Relaxed structures: I4/mcm Fe2B(001) on P42/nmc ZrO2(001)

1 cell of Fe2B(001) on 2 of ZrO2(001), with [100] along [110]; the film is strained by +0.1% and +0.1% in the plane and −0.1% along its normal. The learned potential PET-MAD placed the film on the substrate, for up to three pairs of terminations. DFT then relaxed up to 6 Å on each side of the interface, with the rest of the substrate held and the rest of the film rigid, and the same atoms of each slab alone.

The interface (12 B, 24 Fe, 28 O and 14 Zr atoms), relaxed in r2SCAN+rVV10:
78
Lattice="3.5958 3.5958 0 -3.5958 3.5958 0 0 0 44.8" pbc="T T F"
O -1.817 3.603 7.147
O 1.779 3.603 7.147
Zr 1.781 1.804 8.095
Zr 1.781 5.4 8.095
O -0.016 1.808 9.032
O -0.016 5.404 9.032
O -1.815 3.605 9.764
O 1.781 3.605 9.764
Zr -0.019 3.597 10.734
Zr 3.577 3.597 10.734
O -0.007 1.799 11.739
O -0.007 5.395 11.739
O -1.8 3.596 12.344
O 1.796 3.596 12.344
Zr -1.798 1.798 13.354
Zr 1.798 1.798 13.354
O 0 1.798 14.395
O 0 5.394 14.395
O -1.798 3.596 14.913
O 1.798 3.596 14.913
Zr 0 0 15.954
Zr 0 3.596 15.954
O 0 1.798 16.995
O 0 5.394 16.995
O -1.798 3.596 17.514
O 1.798 3.596 17.514
Zr -1.798 1.798 18.555
Zr 1.798 1.798 18.555
O 0.009 1.889 19.604
O -0.003 5.316 19.642
O -1.848 3.586 20.02
O 1.853 3.607 20.088
Zr -3.572 3.58 21.12
Zr -0.006 3.607 21.142
O -0.082 1.714 22.197
O -0.021 5.503 22.317
O -1.668 3.653 22.485
O 1.612 3.598 22.695
Zr -1.833 1.878 23.636
Zr 1.669 1.771 23.66
O -0.074 2.473 24.671
O -2.731 3.51 24.699
Fe 1.132 3.61 26.034
Fe -0.223 5.841 25.974
Fe -0.201 1.081 26.127
Fe -1.283 3.62 26.108
B 1.657 1.762 27.196
B 1.654 5.352 27.194
Fe -0.134 2.365 28.175
Fe -2.548 3.542 28.172
Fe 2.252 3.545 28.176
Fe -0.135 4.758 28.173
B 1.655 1.743 29.205
B 1.667 5.349 29.206
Fe -0.139 1.15 30.284
Fe -1.338 3.55 30.283
Fe 1.064 3.548 30.285
Fe -0.138 5.938 30.283
B 1.658 1.752 31.339
B 1.658 5.348 31.339
Fe -0.14 2.348 32.395
Fe -2.535 3.55 32.395
Fe 2.254 3.55 32.395
Fe -0.14 4.751 32.395
B 1.658 1.752 33.45
B 1.658 5.348 33.45
Fe -0.14 1.155 34.506
Fe -1.341 3.55 34.506
Fe 1.061 3.55 34.506
Fe -0.14 5.944 34.506
B 1.658 1.752 35.561
B 1.658 5.348 35.561
Fe -0.14 2.348 36.617
Fe -2.535 3.55 36.617
Fe 2.254 3.55 36.617
Fe -0.14 4.751 36.617
B 1.658 1.752 37.672
B 1.658 5.348 37.672

The strained slab of I4/mcm Fe2B(001) alone (12 B and 24 Fe atoms), relaxed in r2SCAN+rVV10:
36
Lattice="3.5958 3.5958 0 -3.5958 3.5958 0 0 0 25.6" pbc="T T F"
Fe -0.117 1.189 6.995
Fe -1.364 3.538 6.995
Fe 1.13 3.538 6.995
Fe -0.117 5.887 6.995
B 1.681 1.74 8.06
B 1.681 5.336 8.06
Fe -0.117 2.335 9.103
Fe -2.51 3.538 9.103
Fe 2.276 3.538 9.103
Fe -0.117 4.741 9.103
B 1.681 1.74 10.144
B 1.681 5.336 10.144
Fe -0.117 1.145 11.215
Fe -1.32 3.538 11.215
Fe 1.086 3.538 11.215
Fe -0.117 5.931 11.215
B 1.681 1.74 12.272
B 1.681 5.336 12.272
Fe -0.117 2.337 13.328
Fe -2.511 3.538 13.328
Fe 2.278 3.538 13.328
Fe -0.117 4.739 13.328
B 1.681 1.74 14.383
B 1.681 5.336 14.383
Fe -0.117 1.143 15.439
Fe -1.318 3.538 15.439
Fe 1.084 3.538 15.439
Fe -0.117 5.933 15.439
B 1.681 1.74 16.494
B 1.681 5.336 16.494
Fe -0.117 2.337 17.549
Fe -2.511 3.538 17.549
Fe 2.278 3.538 17.549
Fe -0.117 4.739 17.549
B 1.681 1.74 18.605
B 1.681 5.336 18.605

The interface (12 B, 24 Fe, 28 O and 14 Zr atoms), relaxed in r2SCAN+rVV10:
78
Lattice="3.5958 3.5958 0 -3.5958 3.5958 0 0 0 43.2" pbc="T T F"
O -1.817 3.603 6.678
O 1.779 3.603 6.678
Zr 1.781 1.804 7.625
Zr 1.781 5.4 7.625
O -0.016 1.808 8.563
O -0.016 5.404 8.563
O -1.815 3.605 9.295
O 1.781 3.605 9.295
Zr -0.019 3.597 10.265
Zr 3.577 3.597 10.265
O -0.007 1.799 11.27
O -0.007 5.395 11.27
O -1.8 3.596 11.875
O 1.796 3.596 11.875
Zr -1.798 1.798 12.884
Zr 1.798 1.798 12.884
O 0 1.798 13.925
O 0 5.394 13.925
O -1.798 3.596 14.444
O 1.798 3.596 14.444
Zr 0 0 15.485
Zr 0 3.596 15.485
O 0 1.798 16.526
O 0 5.394 16.526
O -1.798 3.596 17.044
O 1.798 3.596 17.044
Zr -1.798 1.798 18.086
Zr 1.798 1.798 18.086
O 0 1.734 19.133
O 0.01 5.451 19.17
O -1.743 3.605 19.571
O 1.772 3.589 19.632
Zr -3.558 3.57 20.675
Zr 0.003 3.58 20.68
O 0.105 1.822 21.722
O 0.051 5.315 21.851
O -1.863 3.513 22.044
O 1.939 3.554 22.22
Zr -1.642 1.779 23.218
Zr -1.681 5.306 23.185
O -0.398 3.539 23.888
O 0.13 0.813 23.979
B -3.354 3.371 24.949
B 0.473 3.521 24.991
Fe 2.148 2.805 25.899
Fe -1.429 3.968 25.935
Fe 0.936 5.275 25.859
Fe -0.203 1.628 25.958
B 0.385 3.444 26.928
B -3.229 3.434 26.963
Fe 0.988 1.638 28.026
Fe -1.416 2.823 28.02
Fe 2.169 4.016 28.018
Fe -0.199 5.222 28.015
B -3.216 3.424 29.083
B 0.38 3.426 29.103
Fe -0.217 1.627 30.136
Fe 2.178 2.828 30.136
Fe -1.418 4.021 30.136
Fe 0.977 5.222 30.136
B -3.216 3.424 31.192
B 0.38 3.424 31.192
Fe 0.977 1.627 32.247
Fe -1.418 2.828 32.247
Fe 2.178 4.021 32.247
Fe -0.217 5.222 32.247
B -3.216 3.424 33.303
B 0.38 3.424 33.303
Fe -0.217 1.627 34.358
Fe 2.178 2.828 34.358
Fe -1.418 4.021 34.358
Fe 0.977 5.222 34.358
B -3.216 3.424 35.414
B 0.38 3.424 35.414
Fe 0.977 1.627 36.469
Fe -1.418 2.828 36.469
Fe 2.178 4.021 36.469
Fe -0.217 5.222 36.469

The strained slab of I4/mcm Fe2B(001) alone (12 B and 24 Fe atoms), relaxed in r2SCAN+rVV10:
36
Lattice="3.5958 3.5958 0 -3.5958 3.5958 0 0 0 25.6" pbc="T T F"
B -3.17 3.396 7.329
B 0.427 3.396 7.329
Fe -0.155 1.598 8.005
Fe 2.224 2.815 8.005
Fe -1.372 3.978 8.005
Fe 1.008 5.194 8.005
B -3.17 3.396 9.169
B 0.426 3.396 9.169
Fe 1.027 1.598 10.157
Fe -1.372 2.796 10.157
Fe 2.224 3.997 10.157
Fe -0.174 5.194 10.157
B -3.17 3.396 11.21
B 0.426 3.396 11.21
Fe -0.171 1.598 12.272
Fe 2.224 2.799 12.272
Fe -1.372 3.993 12.272
Fe 1.023 5.194 12.272
B -3.17 3.396 13.328
B 0.426 3.396 13.328
Fe 1.023 1.598 14.383
Fe -1.372 2.799 14.383
Fe 2.224 3.993 14.383
Fe -0.171 5.194 14.383
B -3.17 3.396 15.439
B 0.426 3.396 15.439
Fe -0.171 1.598 16.494
Fe 2.224 2.799 16.494
Fe -1.372 3.993 16.494
Fe 1.023 5.194 16.494
B -3.17 3.396 17.549
B 0.426 3.396 17.549
Fe 1.023 1.598 18.605
Fe -1.372 2.799 18.605
Fe 2.224 3.993 18.605
Fe -0.171 5.194 18.605

The interface (12 B, 24 Fe, 28 O and 14 Zr atoms), relaxed in r2SCAN+rVV10:
78
Lattice="3.5958 3.5958 0 -3.5958 3.5958 0 0 0 44.8" pbc="T T F"
O -1.817 3.603 6.99
O 1.779 3.603 6.99
Zr 1.781 1.804 7.938
Zr 1.781 5.4 7.938
O -0.016 1.808 8.875
O -0.016 5.404 8.875
O -1.815 3.605 9.607
O 1.781 3.605 9.607
Zr -0.019 3.597 10.577
Zr 3.577 3.597 10.577
O -0.007 1.799 11.582
O -0.007 5.395 11.582
O -1.8 3.596 12.187
O 1.796 3.596 12.187
Zr -1.798 1.798 13.197
Zr 1.798 1.798 13.197
O 0 1.798 14.238
O 0 5.394 14.238
O -1.798 3.596 14.756
O 1.798 3.596 14.756
Zr 0 0 15.797
Zr 0 3.596 15.797
O 0 1.798 16.838
O 0 5.394 16.838
O -1.798 3.596 17.357
O 1.798 3.596 17.357
Zr -1.798 1.798 18.398
Zr 1.798 1.798 18.398
O 0.001 1.79 19.439
O 0 5.385 19.425
O 1.796 3.588 19.934
O -1.812 3.586 20.001
Zr 0.027 3.554 20.953
Zr 3.58 3.603 21.04
O -0.116 1.837 22.035
O -0.135 5.321 22.015
O 1.774 3.545 22.516
O -2.104 3.541 22.693
Zr 1.585 5.295 23.583
Zr -1.806 5.371 23.566
O -0.119 4.525 24.429
O -0.099 1.41 24.559
B 2.952 3.925 25.367
Fe -0.106 5.697 26.138
Fe 1.098 3.486 26.181
Fe -1.228 2.236 26.341
Fe -2.377 4.491 26.343
B 2.943 3.942 27.232
B -0.628 3.961 27.442
Fe -0.023 2.117 28.386
Fe -2.489 3.351 28.415
Fe 1.199 4.542 28.366
Fe -1.217 5.8 28.359
B -0.639 3.958 29.381
B 2.95 3.959 29.54
Fe -1.24 2.177 30.498
Fe 1.138 3.362 30.495
Fe -2.419 4.564 30.501
Fe -0.044 5.734 30.495
B -0.642 3.952 31.557
B 2.954 3.952 31.557
Fe -0.045 2.155 32.612
Fe -2.44 3.356 32.612
Fe 1.156 4.549 32.612
Fe -1.238 5.75 32.612
B -0.642 3.952 33.667
B 2.954 3.952 33.667
Fe -1.238 2.155 34.723
Fe 1.156 3.356 34.723
Fe -2.44 4.549 34.723
Fe -0.045 5.75 34.723
B -0.642 3.952 35.778
B 2.954 3.952 35.778
Fe -0.045 2.155 36.834
Fe -2.44 3.356 36.834
Fe 1.156 4.549 36.834
Fe -1.238 5.75 36.834
B -0.642 3.952 37.889

The strained slab of I4/mcm Fe2B(001) alone (12 B and 24 Fe atoms), relaxed in r2SCAN+rVV10:
36
Lattice="3.5958 3.5958 0 -3.5958 3.5958 0 0 0 25.92" pbc="T T F"
B 2.884 3.761 6.96
Fe -1.277 1.98 7.668
Fe 1.07 3.196 7.668
Fe -2.494 4.327 7.668
Fe -0.147 5.543 7.668
B -0.712 3.761 8.779
B 2.884 3.761 8.787
Fe -0.113 1.96 9.792
Fe -2.514 3.162 9.792
Fe 1.09 4.361 9.791
Fe -1.311 5.563 9.792
B -0.712 3.761 10.809
B 2.884 3.761 10.851
Fe -1.308 1.967 11.902
Fe 1.082 3.165 11.902
Fe -2.506 4.358 11.902
Fe -0.115 5.556 11.902
B -0.712 3.761 12.96
B 2.884 3.761 12.96
Fe -0.115 1.964 14.016
Fe -2.51 3.165 14.016
Fe 1.086 4.358 14.016
Fe -1.309 5.559 14.016
B -0.712 3.761 15.071
B 2.884 3.761 15.071
Fe -1.309 1.964 16.126
Fe 1.086 3.165 16.126
Fe -2.51 4.358 16.126
Fe -0.115 5.559 16.126
B -0.712 3.761 17.182
B 2.884 3.761 17.182
Fe -0.115 1.964 18.237
Fe -2.51 3.165 18.237
Fe 1.086 4.358 18.237
Fe -1.309 5.559 18.237
B -0.712 3.761 19.293
